Relaxed structures from a DFT study of CH3CHCH2 adsorbed on Al/Rh-terminated RhAl(110)

They can include metastable forms and reference structures, such as a clean host or a free molecule. Learned potentials proposed many of the starting structures, and made any amorphous part.

A slab (Al32C3H6Rh32), relaxed in rev-vdW-DF2 with the first 32 atoms held:
73
Lattice="10.3569 0 0 -3.4523 9.7646 0 0 0 22.5" pbc="T T F"
Rh 0.863 1.221 6
Al 3.452 1.221 6
Rh 6.042 1.221 6
Al 8.631 1.221 6
Al 0 3.662 6
Rh 2.589 3.662 6
Al 5.178 3.662 6
Rh 7.768 3.662 6
Rh -0.863 6.103 6
Al 1.726 6.103 6
Rh 4.315 6.103 6
Al 6.905 6.103 6
Al -1.726 8.544 6
Rh 0.863 8.544 6
Al 3.452 8.544 6
Rh 6.042 8.544 6
Al 0 0 8.114
Rh 2.589 0 8.114
Al 5.178 0 8.114
Rh 7.768 0 8.114
Rh -0.863 2.441 8.114
Al 1.726 2.441 8.114
Rh 4.315 2.441 8.114
Al 6.905 2.441 8.114
Al -1.726 4.882 8.114
Rh 0.863 4.882 8.114
Al 3.452 4.882 8.114
Rh 6.042 4.882 8.114
Rh -2.589 7.324 8.114
Al 0 7.324 8.114
Rh 2.589 7.324 8.114
Al 5.179 7.324 8.114
Rh 0.826 1.243 10.212
Al 3.452 1.216 10.239
Rh 6.042 1.22 10.181
Rh 7.804 3.639 10.214
Rh 2.588 3.663 10.18
Al 5.178 3.665 10.24
Rh -0.86 6.102 10.183
Al 1.73 6.108 10.246
Rh 4.314 6.104 10.18
Al 6.903 6.106 10.243
Al -1.724 8.543 10.243
Rh 0.865 8.542 10.18
Al 3.448 8.538 10.247
Rh 6.039 8.547 10.184
Al 8.627 1.22 10.281
Al 0.001 3.661 10.283
Rh 2.585 0.005 12.235
Rh 4.315 2.44 12.246
Rh 6.044 4.882 12.235
Rh 0.882 4.901 12.255
Rh -2.591 7.327 12.252
Rh 2.588 7.322 12.259
Rh 4.294 9.744 12.253
Al 1.759 2.45 12.366
Al 6.87 2.43 12.374
Al -1.732 4.914 12.385
Al 3.466 4.893 12.449
Al 5.174 7.31 12.448
Al -3.445 9.747 12.389
Rh 9.476 2.451 12.486
Al 0.003 7.341 12.453
Al 1.708 9.752 12.451
C -0.457 1.791 14.586
C -1.08 3.052 14.683
H 0.619 1.703 14.764
H -0.411 3.91 14.818
H 9.322 0.912 14.892
H 7.374 4.092 15.003
H 7.289 2.318 15.166
C 7.927 3.201 15.338
H 8.075 3.297 16.428

A slab (Al32C3H6Rh32), relaxed in rev-vdW-DF2 with the first 32 atoms held:
73
Lattice="10.3569 0 0 -3.4523 9.7646 0 0 0 22.5" pbc="T T F"
Rh 0.863 1.221 6
Al 3.452 1.221 6
Rh 6.042 1.221 6
Al 8.631 1.221 6
Al 0 3.662 6
Rh 2.589 3.662 6
Al 5.178 3.662 6
Rh 7.768 3.662 6
Rh -0.863 6.103 6
Al 1.726 6.103 6
Rh 4.315 6.103 6
Al 6.905 6.103 6
Al -1.726 8.544 6
Rh 0.863 8.544 6
Al 3.452 8.544 6
Rh 6.042 8.544 6
Al 0 0 8.114
Rh 2.589 0 8.114
Al 5.178 0 8.114
Rh 7.768 0 8.114
Rh -0.863 2.441 8.114
Al 1.726 2.441 8.114
Rh 4.315 2.441 8.114
Al 6.905 2.441 8.114
Al -1.726 4.882 8.114
Rh 0.863 4.882 8.114
Al 3.452 4.882 8.114
Rh 6.042 4.882 8.114
Rh -2.589 7.324 8.114
Al 0 7.324 8.114
Rh 2.589 7.324 8.114
Al 5.179 7.324 8.114
Rh 0.865 1.22 10.179
Al 3.456 1.227 10.246
Rh 6.039 1.222 10.18
Al 8.626 1.219 10.239
Al 0.003 3.662 10.24
Rh 2.591 3.661 10.18
Al 5.174 3.656 10.246
Rh 7.766 3.661 10.18
Rh -0.897 6.13 10.214
Al 1.729 6.102 10.243
Rh 4.319 6.101 10.184
Rh 0.861 8.546 10.184
Al 3.451 8.546 10.243
Rh 6.076 8.517 10.212
Al 6.905 6.1 10.282
Al -1.726 8.545 10.283
Rh 9.493 2.44 12.246
Rh 0.861 4.885 12.236
Rh 4.321 9.761 12.234
Rh 2.603 0.026 12.253
Rh 4.315 2.441 12.258
Rh 6.029 4.855 12.254
Rh 2.593 7.323 12.253
Al -0.003 0.033 12.364
Al 8.631 4.847 12.371
Al 0.033 7.327 12.387
Al 5.16 7.323 12.39
Al 5.194 0.009 12.453
Al 6.899 2.42 12.452
Al 1.732 2.458 12.45
Al 3.441 4.873 12.45
Rh -2.572 7.315 12.481
C 7.053 7.592 14.579
C -1.936 7.264 14.676
H -1.25 8.109 14.816
H 6.731 8.622 14.76
H 6.325 6.838 14.895
H -0.497 5.644 14.993
H 8.148 5.163 15.161
C -1.489 5.981 15.331
H -1.424 6.146 16.422

A slab (Al32C3H6Rh32), relaxed in rev-vdW-DF2 with the first 32 atoms held:
73
Lattice="10.3569 0 0 -3.4523 9.7646 0 0 0 22.5" pbc="T T F"
Rh 0.863 1.221 6
Al 3.452 1.221 6
Rh 6.042 1.221 6
Al 8.631 1.221 6
Al 0 3.662 6
Rh 2.589 3.662 6
Al 5.178 3.662 6
Rh 7.768 3.662 6
Rh -0.863 6.103 6
Al 1.726 6.103 6
Rh 4.315 6.103 6
Al 6.905 6.103 6
Al -1.726 8.544 6
Rh 0.863 8.544 6
Al 3.452 8.544 6
Rh 6.042 8.544 6
Al 0 0 8.114
Rh 2.589 0 8.114
Al 5.178 0 8.114
Rh 7.768 0 8.114
Rh -0.863 2.441 8.114
Al 1.726 2.441 8.114
Rh 4.315 2.441 8.114
Al 6.905 2.441 8.114
Al -1.726 4.882 8.114
Rh 0.863 4.882 8.114
Al 3.452 4.882 8.114
Rh 6.042 4.882 8.114
Rh -2.589 7.324 8.114
Al 0 7.324 8.114
Rh 2.589 7.324 8.114
Al 5.179 7.324 8.114
Rh 0.863 1.22 10.18
Rh 6.004 1.244 10.212
Al 8.631 1.216 10.239
Rh 2.626 3.639 10.214
Al -0.001 3.665 10.24
Rh 7.767 3.663 10.179
Rh -0.864 6.104 10.18
Al 1.725 6.106 10.243
Rh 4.318 6.102 10.183
Al 6.909 6.109 10.246
Al -1.73 8.538 10.246
Rh 0.861 8.547 10.184
Al 3.455 8.543 10.243
Rh 6.044 8.542 10.18
Al 3.449 1.22 10.281
Al 5.18 3.662 10.283
Rh 7.763 0.005 12.235
Rh -0.864 2.44 12.246
Rh 0.866 4.881 12.235
Rh 6.062 4.903 12.254
Rh -2.59 7.323 12.258
Rh 2.588 7.327 12.253
Rh -0.884 9.744 12.254
Al 1.692 2.429 12.373
Al 6.938 2.449 12.365
Al -1.712 4.893 12.45
Al 3.445 4.915 12.385
Al -0.005 7.31 12.449
Al 1.733 9.748 12.39
Rh 4.3 2.454 12.484
Al 5.182 7.341 12.453
Al 6.887 9.752 12.452
C 4.769 1.83 14.584
C 4.069 3.05 14.678
H 5.847 1.81 14.764
H 4.686 3.947 14.813
H 4.248 0.918 14.897
H 2.109 3.975 14.995
H 2.13 2.198 15.166
C 2.713 3.119 15.334
H 2.855 3.228 16.424

A slab (Al32C3H6Rh32), relaxed in rev-vdW-DF2 with the first 32 atoms held:
73
Lattice="10.3569 0 0 -3.4523 9.7646 0 0 0 22.5" pbc="T T F"
Rh 0.863 1.221 6
Al 3.452 1.221 6
Rh 6.042 1.221 6
Al 8.631 1.221 6
Al 0 3.662 6
Rh 2.589 3.662 6
Al 5.178 3.662 6
Rh 7.768 3.662 6
Rh -0.863 6.103 6
Al 1.726 6.103 6
Rh 4.315 6.103 6
Al 6.905 6.103 6
Al -1.726 8.544 6
Rh 0.863 8.544 6
Al 3.452 8.544 6
Rh 6.042 8.544 6
Al 0 0 8.114
Rh 2.589 0 8.114
Al 5.178 0 8.114
Rh 7.768 0 8.114
Rh -0.863 2.441 8.114
Al 1.726 2.441 8.114
Rh 4.315 2.441 8.114
Al 6.905 2.441 8.114
Al -1.726 4.882 8.114
Rh 0.863 4.882 8.114
Al 3.452 4.882 8.114
Rh 6.042 4.882 8.114
Rh -2.589 7.324 8.114
Al 0 7.324 8.114
Rh 2.589 7.324 8.114
Al 5.179 7.324 8.114
Rh 0.865 1.218 10.18
Al 3.448 1.215 10.246
Rh 6.039 1.223 10.184
Al 8.633 1.22 10.243
Al 0 3.657 10.239
Rh 2.589 3.661 10.18
Rh 7.73 3.685 10.212
Rh -0.864 6.105 10.179
Al 1.725 6.106 10.24
Rh 4.352 6.08 10.214
Al -1.722 8.55 10.246
Rh 0.862 8.545 10.18
Al 3.451 8.547 10.243
Rh 6.044 8.543 10.183
Al 5.175 3.661 10.281
Al 6.906 6.103 10.283
Rh 9.489 2.446 12.235
Rh 0.862 4.881 12.246
Rh 2.592 7.322 12.235
Rh 2.588 -0.001 12.258
Rh 7.766 0.004 12.253
Rh 4.294 2.42 12.254
Rh -2.569 7.344 12.254
Al 6.912 2.424 12.39
Al -1.693 4.891 12.365
Al 3.418 4.871 12.372
Al 0.014 7.334 12.45
Al 5.172 7.356 12.386
Al 1.721 9.751 12.449
Al 0.003 0.018 12.453
Al 1.708 2.429 12.452
Rh 6.025 4.894 12.483
C 6.49 4.265 14.583
C 5.793 5.487 14.679
H 7.568 4.242 14.763
H 6.411 6.382 14.817
H 5.966 3.354 14.894
H 3.833 6.414 14.993
H 3.852 4.637 15.164
C 4.436 5.557 15.333
H 4.577 5.666 16.423

A slab (Al32C3H6Rh32), relaxed in rev-vdW-DF2 with the first 32 atoms held:
73
Lattice="10.3569 0 0 -3.4523 9.7646 0 0 0 22.5" pbc="T T F"
Rh 0.863 1.221 6
Al 3.452 1.221 6
Rh 6.042 1.221 6
Al 8.631 1.221 6
Al 0 3.662 6
Rh 2.589 3.662 6
Al 5.178 3.662 6
Rh 7.768 3.662 6
Rh -0.863 6.103 6
Al 1.726 6.103 6
Rh 4.315 6.103 6
Al 6.905 6.103 6
Al -1.726 8.544 6
Rh 0.863 8.544 6
Al 3.452 8.544 6
Rh 6.042 8.544 6
Al 0 0 8.114
Rh 2.589 0 8.114
Al 5.178 0 8.114
Rh 7.768 0 8.114
Rh -0.863 2.441 8.114
Al 1.726 2.441 8.114
Rh 4.315 2.441 8.114
Al 6.905 2.441 8.114
Al -1.726 4.882 8.114
Rh 0.863 4.882 8.114
Al 3.452 4.882 8.114
Rh 6.042 4.882 8.114
Rh -2.589 7.324 8.114
Al 0 7.324 8.114
Rh 2.589 7.324 8.114
Al 5.179 7.324 8.114
Rh 0.827 1.241 10.207
Al 3.452 1.218 10.241
Rh 6.043 1.222 10.182
Rh 7.805 3.64 10.21
Rh 2.586 3.662 10.184
Al 5.177 3.667 10.242
Rh -0.861 6.1 10.185
Al 1.73 6.108 10.247
Rh 4.314 6.105 10.181
Al 6.903 6.104 10.244
Al -1.721 8.541 10.244
Rh 0.866 8.544 10.18
Al 3.448 8.539 10.25
Rh 6.04 8.546 10.185
Al 8.628 1.221 10.269
Al 0.002 3.659 10.279
Rh 2.591 0.004 12.239
Rh 4.31 2.443 12.25
Rh 6.044 4.883 12.241
Rh 4.302 9.759 12.248
Rh 0.872 4.899 12.252
Rh 2.588 7.322 12.261
Rh 7.767 7.322 12.254
Al 1.752 2.438 12.384
Al 6.86 2.452 12.367
Al 3.468 4.893 12.443
Al 8.616 4.9 12.396
Al 0.001 7.343 12.443
Al 5.174 7.311 12.447
Al -3.423 9.738 12.383
Al 1.714 9.755 12.447
Rh 9.49 2.421 12.499
C 9.419 1.529 14.569
H 8.512 0.928 14.684
C -0.999 2.93 14.711
H -0.018 1.018 14.876
H 8.363 3.362 14.875
H 0.231 4.722 14.969
H 1.094 3.185 15.223
C 0.129 3.696 15.357
H -0.066 3.772 16.442
